Relaxed structures from a DFT study of gaseous Pt(O2CH); name: (formato)platinum

They can include metastable forms and fragments. An ion may have rearranged or come apart. Learned potentials proposed many of the starting structures.

The neutral form of Pt(O2CH) (1 C, 1 H, 2 O and 1 Pt atoms, doublet), relaxed in ωB97X-D3(BJ):
5
pbc="F F F"
Pt 1.939 -0.324 -0.011
O 0.273 1.065 0.003
C -0.522 0.087 0.003
O -0.087 -1.096 -0.002
H -1.603 0.268 0.007

The cation of Pt(O2CH) (1 C, 1 H, 2 O and 1 Pt atoms, charge +1, singlet), relaxed in ωB97X-D3(BJ):
5
pbc="F F F"
Pt 1.802 -0.296 -0.004
O 0.34 1.022 -0.002
C -0.53 0.087 0.001
O -0.004 -1.077 0
H -1.607 0.264 0.004

The anion of Pt(O2CH) (1 C, 1 H, 2 O and 1 Pt atoms, charge -1, singlet), relaxed in ωB97X-D3(BJ):
5
pbc="F F F"
Pt 1.817 1.3 -0.259
O -1.207 -1.301 0.221
C -0.487 -0.323 0.067
O 0.804 -0.365 -0.009
H -0.926 0.689 -0.02
